Relaxed crystal structures

Ta3TeI3Br4 (P3m1), relaxed in rev-vdW-DF2:
{"group": "P3m1", "cell": {"a": 7.402, "c": 6.772}, "sites": [["Ta", "3d", 0.132, 0.868, 0], ["Te", "1a", 0, 0, 0.3132], ["I", "3d", 0.5023, 0.4977, 0.2301], ["Br", "1b", "1/3", "2/3", 0.7999], ["Br", "3d", 0.8333, 0.1667, 0.7512]]}

Nb3SI3Br4 (P3m1), relaxed in rev-vdW-DF2:
{"group": "P3m1", "cell": {"a": 7.349, "c": 6.517}, "sites": [["Nb", "3d", 0.1318, 0.8682, 0], ["S", "1a", 0, 0, 0.2644], ["I", "3d", 0.5028, 0.4972, 0.2468], ["Br", "1b", "1/3", "2/3", 0.7967], ["Br", "3d", 0.8329, 0.1671, 0.7413]]}

Ta3SI3Br4 (P3m1), relaxed in rev-vdW-DF2:
{"group": "P3m1", "cell": {"a": 7.328, "c": 6.522}, "sites": [["Ta", "3d", 0.1309, 0.8691, 0], ["S", "1a", 0, 0, 0.2668], ["I", "3d", 0.5029, 0.4971, 0.2437], ["Br", "1b", "1/3", "2/3", 0.7972], ["Br", "3d", 0.833, 0.167, 0.7404]]}

Nb3SeI3Br4 (P3m1), relaxed in rev-vdW-DF2:
{"group": "P3m1", "cell": {"a": 7.375, "c": 6.565}, "sites": [["Nb", "3d", 0.1325, 0.8675, 0], ["Se", "1a", 0, 0, 0.2868], ["I", "3d", 0.5026, 0.4974, 0.2435], ["Br", "1b", "1/3", "2/3", 0.7963], ["Br", "3d", 0.833, 0.167, 0.744]]}

Nb3TeI3Cl4 (P3m1), relaxed in rev-vdW-DF2:
{"group": "P3m1", "cell": {"a": 7.32, "c": 6.572}, "sites": [["Nb", "3d", 0.1339, 0.8661, 0], ["Te", "1a", 0, 0, 0.3197], ["I", "3d", 0.5026, 0.4974, 0.2438], ["Cl", "1b", "1/3", "2/3", 0.8135], ["Cl", "3d", 0.8381, 0.1619, 0.7653]]}

Ta3SeI3Br4 (P3m1), relaxed in rev-vdW-DF2:
{"group": "P3m1", "cell": {"a": 7.352, "c": 6.584}, "sites": [["Ta", "3d", 0.1314, 0.8686, 0], ["Se", "1a", 0, 0, 0.2892], ["I", "3d", 0.5027, 0.4973, 0.2397], ["Br", "1b", "1/3", "2/3", 0.7971], ["Br", "3d", 0.8331, 0.1669, 0.7432]]}

Nb3SeI3Cl4 (P3m1), relaxed in rev-vdW-DF2:
{"group": "P3m1", "cell": {"a": 7.258, "c": 6.388}, "sites": [["Nb", "3d", 0.1333, 0.8667, 0], ["Se", "1a", 0, 0, 0.2953], ["I", "3d", 0.5029, 0.4971, 0.254], ["Cl", "1b", "1/3", "2/3", 0.8107], ["Cl", "3d", 0.8373, 0.1627, 0.7574]]}
